Relaxed structures: Ag2Cu3Se4

Biaxial strain was applied to Ag2Cu3Se4 in the (001) plane. Positive strain is tensile. Indices refer to the conventional cell of the ordered crystal (P-43m). The atoms and the rest of the lattice relaxed, so that the only stress is the imposed one.

Ag2Cu3Se4 (P-43m), -1.6% biaxial strain in the (001) plane, relaxed in PBEsol (VASP):
{"group": "P-42m", "cell": {"a": 5.649, "c": 5.891}, "sites": [["Ag", "1a", 0, 0, 0], ["Ag", "1b", 0.5, 0.5, 0.5], ["Cu", "1c", 0, 0, 0.5], ["Cu", "2e", 0, 0.5, 0], ["Se", "4n", 0.2515, 0.2515, 0.2504]]}

Ag2Cu3Se4 (P-43m), -0.8% biaxial strain in the (001) plane, relaxed in PBEsol (VASP):
{"group": "P-42m", "cell": {"a": 5.694, "c": 5.815}, "sites": [["Ag", "1a", 0, 0, 0], ["Ag", "1b", 0.5, 0.5, 0.5], ["Cu", "1c", 0, 0, 0.5], ["Cu", "2e", 0, 0.5, 0], ["Se", "4n", 0.2513, 0.2513, 0.2508]]}

Ag2Cu3Se4 (P-43m), +0.8% biaxial strain in the (001) plane, relaxed in PBEsol (VASP):
{"group": "P-42m", "cell": {"a": 5.786, "c": 5.669}, "sites": [["Ag", "1a", 0, 0, 0], ["Ag", "1b", 0.5, 0.5, 0.5], ["Cu", "1c", 0, 0, 0.5], ["Cu", "2e", 0, 0.5, 0], ["Se", "4n", 0.2508, 0.2508, 0.2512]]}

Ag2Cu3Se4 (P-43m), +1.6% biaxial strain in the (001) plane, relaxed in PBEsol (VASP):
{"group": "P-42m", "cell": {"a": 5.832, "c": 5.599}, "sites": [["Ag", "1a", 0, 0, 0], ["Ag", "1b", 0.5, 0.5, 0.5], ["Cu", "1c", 0, 0, 0.5], ["Cu", "2e", 0, 0.5, 0], ["Se", "4n", 0.2506, 0.2506, 0.2514]]}

Ag2Cu3Se4 (P-43m), +1.6% biaxial strain in the (001) plane, other dimensions held, relaxed in PBEsol (VASP):
{"group": "P-42m", "cell": {"a": 5.832, "c": 5.74}, "sites": [["Ag", "1a", 0, 0, 0], ["Ag", "1b", 0.5, 0.5, 0.5], ["Cu", "1c", 0, 0, 0.5], ["Cu", "2e", 0, 0.5, 0], ["Se", "4n", 0.2501, 0.2501, 0.2505]]}
